Relaxed surfaces of Mn6Pd7Ge5 (Imm2)

Miller indices refer to the conventional cell with roughly a = 6.3 Å, b = 12.3 Å, c = 7.1 Å. A slab's termination, or an adsorbate's site, needn't be the most stable one. Unless it was free, the lattice is the bulk crystal's, which may come from another functional.

A (101) slab (10 Ge, 12 Mn and 14 Pd atoms, net moment 47.4 μB), relaxed in RPBE with the first 18 atoms held:
36
Lattice="7.86 0 0 -2.0072 7.5994 0 0 0 22.6507" pbc="T T F"
Ge 6.504 5.059 9.512
Ge 3.23 7.58 9.512
Mn 4.977 2.743 9.848
Mn 1.381 5.513 9.848
Mn 0.07 0.091 10.114
Pd 2.885 0.675 10.118
Pd -0.084 2.961 10.118
Pd 4.249 5.517 10.584
Pd 2.563 3.327 10.747
Ge 6.536 1.666 11.903
Ge -0.058 6.744 11.903
Mn 6.426 4.395 12.165
Mn 2.608 7.335 12.165
Mn 1.342 1.742 12.527
Pd 4.293 2.504 12.712
Pd 1.325 4.79 12.712
Pd 5.444 7.069 12.785
Ge 3.883 5.042 13.089
Ge 5.377 3.465 7.218
Ge 1.977 6.083 7.218
Mn 3.863 1.117 7.533
Mn 0.093 4.02 7.533
Mn 4.621 6 7.795
Pd 2.93 3.805 7.901
Pd 6.683 1.389 7.971
Pd -0.364 6.816 7.971
Ge 1.375 1.785 8.2
Mn 6.155 1.369 14.535
Mn -0.248 6.3 14.535
Ge 3.444 1.06 14.724
Ge 0.146 3.6 14.724
Pd 5.61 4.136 14.713
Pd 2.567 6.48 14.713
Mn 2.686 3.487 14.766
Pd 0.986 1.28 15.129
Pd 5.2 6.752 15.598

A (101) slab (10 Ge, 12 Mn and 14 Pd atoms, net moment 47.6 μB), relaxed in RPBE with the first 18 atoms held:
36
Lattice="7.86 0 0 -2.0072 7.5994 0 0 0 22.6507" pbc="T T F"
Ge 5.377 3.465 5.968
Ge 1.977 6.083 5.968
Mn 3.863 1.117 6.283
Mn 0.093 4.02 6.283
Mn 4.621 6 6.545
Pd 6.683 1.389 6.721
Pd 2.93 3.805 6.651
Pd -0.364 6.816 6.721
Ge 1.375 1.785 6.95
Ge 6.504 5.059 8.262
Ge 3.23 7.58 8.262
Mn 4.977 2.743 8.598
Mn 1.381 5.513 8.598
Mn 0.07 0.091 8.864
Pd 2.885 0.675 8.868
Pd -0.084 2.961 8.868
Pd 4.249 5.517 9.334
Pd 2.563 3.327 9.497
Ge 6.516 1.548 10.584
Ge -0.167 6.695 10.584
Mn 6.412 4.302 10.904
Mn 2.522 7.298 10.904
Mn 1.346 1.748 11.247
Pd 4.278 2.337 11.502
Pd 1.167 4.733 11.502
Ge 3.739 4.855 11.66
Pd 5.376 6.98 11.682
Mn 6.114 1.319 13.307
Mn -0.286 6.248 13.307
Pd 5.482 4.215 13.4
Pd 2.676 6.377 13.4
Ge 3.418 0.909 13.504
Mn 2.623 3.405 13.493
Ge 0.006 3.537 13.504
Pd 0.964 1.251 13.82
Pd 5.215 6.771 14.516

A (101) slab with O added as an adsorbate (10 Ge, 12 Mn, 1 O and 14 Pd atoms, net moment 47.2 μB), relaxed in RPBE with the first 18 atoms held:
37
Lattice="7.86 0 0 -2.0072 7.5994 0 0 0 22.6507" pbc="T T F"
Pd 5.2 6.752 5.802
Pd 0.986 1.28 6.272
Mn 2.686 3.487 6.635
Ge 3.444 1.06 6.677
Ge 0.146 3.6 6.677
Pd 5.61 4.136 6.687
Pd 2.567 6.48 6.687
Mn 6.155 1.369 6.866
Mn -0.248 6.3 6.866
Ge 3.883 5.042 8.312
Pd 5.444 7.069 8.616
Pd 4.293 2.504 8.689
Pd 1.325 4.79 8.689
Mn 1.342 1.742 8.873
Mn 6.426 4.395 9.236
Mn 2.608 7.335 9.236
Ge 6.536 1.666 9.497
Ge -0.058 6.744 9.497
Pd 2.569 3.272 10.72
Pd 4.211 5.497 10.785
Mn 0.064 0.104 11.269
Pd 2.885 0.633 11.305
Pd -0.077 2.95 11.251
Mn 1.338 5.471 11.479
Mn 5.019 2.69 11.597
Ge 6.487 5.066 11.846
Ge 3.22 7.541 11.919
Ge 1.416 1.778 13.166
Pd 6.785 1.28 13.43
Pd -0.399 6.797 13.425
Pd 2.994 3.768 13.47
Mn 4.625 5.939 13.594
Mn 0.079 4 13.812
Mn 3.893 1.051 13.985
Ge 1.932 5.978 14.151
Ge 5.381 3.368 14.386
O 4.887 1.85 15.341

A (101) slab with O added as an adsorbate (10 Ge, 12 Mn, 1 O and 14 Pd atoms, net moment 45.6 μB), relaxed in RPBE with the first 18 atoms held:
37
Lattice="7.86 0 0 -2.0072 7.5994 0 0 0 22.6507" pbc="T T F"
Ge 5.377 3.465 5.968
Ge 1.977 6.083 5.968
Mn 3.863 1.117 6.283
Mn 0.093 4.02 6.283
Mn 4.621 6 6.545
Pd 6.683 1.389 6.721
Pd 2.93 3.805 6.651
Pd -0.364 6.816 6.721
Ge 1.375 1.785 6.95
Ge 6.504 5.059 8.262
Ge 3.23 7.58 8.262
Mn 4.977 2.743 8.598
Mn 1.381 5.513 8.598
Mn 0.07 0.091 8.864
Pd 2.885 0.675 8.868
Pd -0.084 2.961 8.868
Pd 4.249 5.517 9.334
Pd 2.563 3.327 9.497
Ge 6.528 1.58 10.58
Ge -0.14 6.715 10.579
Mn 6.452 4.337 10.92
Mn 2.546 7.346 10.917
Mn 1.373 1.784 11.268
Pd 4.314 2.424 11.479
Pd 1.242 4.79 11.479
Pd 5.394 7.003 11.65
Ge 3.785 4.915 11.75
Mn 6.156 1.342 13.284
Mn -0.276 6.293 13.284
Pd 5.624 4.169 13.434
Pd 2.596 6.508 13.428
Ge 3.416 1.076 13.455
Ge 0.164 3.575 13.453
Mn 2.688 3.492 13.59
Pd 0.97 1.258 13.844
Pd 5.221 6.779 14.474
O 3.282 4.249 14.913

A (101) slab (10 Ge, 12 Mn and 14 Pd atoms, net moment 47.5 μB), relaxed in RPBE with the first 18 atoms held:
36
Lattice="7.86 0 0 -2.0072 7.5994 0 0 0 22.6507" pbc="T T F"
Pd 5.2 6.752 5.802
Pd 0.986 1.28 6.272
Mn 2.686 3.487 6.635
Ge 3.444 1.06 6.677
Ge 0.146 3.6 6.677
Pd 5.61 4.136 6.687
Pd 2.567 6.48 6.687
Mn 6.155 1.369 6.866
Mn -0.248 6.3 6.866
Ge 3.883 5.042 8.312
Pd 5.444 7.069 8.616
Pd 4.293 2.504 8.689
Pd 1.325 4.79 8.689
Mn 1.342 1.742 8.873
Mn 6.426 4.395 9.236
Mn 2.608 7.335 9.236
Ge 6.536 1.666 9.497
Ge -0.058 6.744 9.497
Pd 2.531 3.292 10.748
Pd 4.222 5.484 10.777
Mn 0.074 0.102 11.275
Pd 2.908 0.658 11.252
Pd -0.112 2.98 11.255
Mn 4.98 2.687 11.507
Mn 1.321 5.505 11.506
Ge 6.449 5.066 11.914
Ge 3.245 7.529 11.918
Ge 1.392 1.814 13.149
Pd 6.699 1.387 13.419
Pd -0.378 6.838 13.418
Pd 2.934 3.817 13.558
Mn 4.62 6 13.629
Mn 3.862 1.118 13.848
Mn 0.088 4.026 13.847
Ge 5.377 3.447 14.17
Ge 1.952 6.085 14.169
